Relaxed crystal structures

BaAuP (P63/mmc), relaxed in HSE06:
{"group": "P6_3/mmc", "cell": {"a": 4.415, "c": 9.107}, "sites": [["Ba", "2a", 0, 0, 0], ["Au", "2d", "1/3", "2/3", 0.75], ["P", "2c", "1/3", "2/3", 0.25]]}

CaAgP (P63/mmc), relaxed in HSE06:
{"group": "P6_3/mmc", "cell": {"a": 4.339, "c": 7.737}, "sites": [["Ca", "2a", 0, 0, 0], ["Ag", "2d", "1/3", "2/3", 0.75], ["P", "2c", "1/3", "2/3", 0.25]]}

SrAgP (P63/mmc), relaxed in HSE06:
{"group": "P6_3/mmc", "cell": {"a": 4.401, "c": 16.848}, "sites": [["Sr", "2a", 0, 0, 0], ["Sr", "2b", 0, 0, 0.25], ["Ag", "4f", "2/3", "1/3", 0.1252], ["P", "4f", "1/3", "2/3", 0.1221]]}

Na2AgP (P63/mmc), relaxed in HSE06:
{"group": "P6_3/mmc", "cell": {"a": 4.568, "c": 9.013}, "sites": [["Ag", "2b", 0, 0, 0.25], ["Na", "4f", "1/3", "2/3", 0.5833], ["P", "2c", "1/3", "2/3", 0.25]]}

Rb2NaP (P63/mmc), relaxed in HSE06:
{"group": "P6_3/mmc", "cell": {"a": 5.304, "c": 11.211}, "sites": [["Na", "2b", 0, 0, 0.25], ["Rb", "4f", "1/3", "2/3", 0.5895], ["P", "2c", "1/3", "2/3", 0.25]]}

Rb2KP (P63/mmc), relaxed in HSE06:
{"group": "P6_3/mmc", "cell": {"a": 5.781, "c": 10.677}, "sites": [["K", "2b", 0, 0, 0.25], ["Rb", "4f", "1/3", "2/3", 0.5821], ["P", "2c", "1/3", "2/3", 0.25]]}

Li2AgP (P63/mmc), relaxed in HSE06:
{"group": "P6_3/mmc", "cell": {"a": 4.345, "c": 7.612}, "sites": [["Ag", "2b", 0, 0, 0.25], ["Li", "4f", "1/3", "2/3", 0.5813], ["P", "2c", "1/3", "2/3", 0.25]]}

Na2CuP (P63/mmc), relaxed in HSE06:
{"group": "P6_3/mmc", "cell": {"a": 4.281, "c": 9.306}, "sites": [["Cu", "2b", 0, 0, 0.25], ["Na", "4f", "1/3", "2/3", 0.5875], ["P", "2c", "1/3", "2/3", 0.25]]}

Cs2NaP (P63/mmc), relaxed in LAK:
{"group": "P6_3/mmc", "cell": {"a": 5.235, "c": 13.27}, "sites": [["Na", "2b", 0, 0, 0.25], ["Cs", "4f", "1/3", "2/3", 0.5982], ["P", "2c", "1/3", "2/3", 0.25]]}

SrCaAg2P2 (P63/mmc), relaxed in HSE06:
{"group": "P6_3/mmc", "cell": {"a": 4.364, "c": 16.217}, "sites": [["Ca", "2a", 0, 0, 0], ["Sr", "2b", 0, 0, 0.25], ["Ag", "4f", "2/3", "1/3", 0.1168], ["P", "4f", "1/3", "2/3", 0.1174]]}

SrCaAg2P2 (P-3m1), relaxed in HSE06:
{"group": "P-3m1", "cell": {"a": 4.38, "c": 8.009}, "sites": [["Ca", "1a", 0, 0, 0], ["Sr", "1b", 0, 0, 0.5], ["Ag", "2d", "1/3", "2/3", 0.7671], ["P", "2d", "1/3", "2/3", 0.2409]]}

SrCaAg2P2 (Pnnm), relaxed in HSE06:
{"group": "Pnnm", "cell": {"a": 7.614, "b": 8.046, "c": 4.361}, "sites": [["Sr", "2a", 0, 0, 0], ["Ca", "2c", 0, 0.5, 0], ["Ag", "4g", 0.3316, 0.2464, 0], ["P", "4g", 0.3368, 0.7606, 0]]}
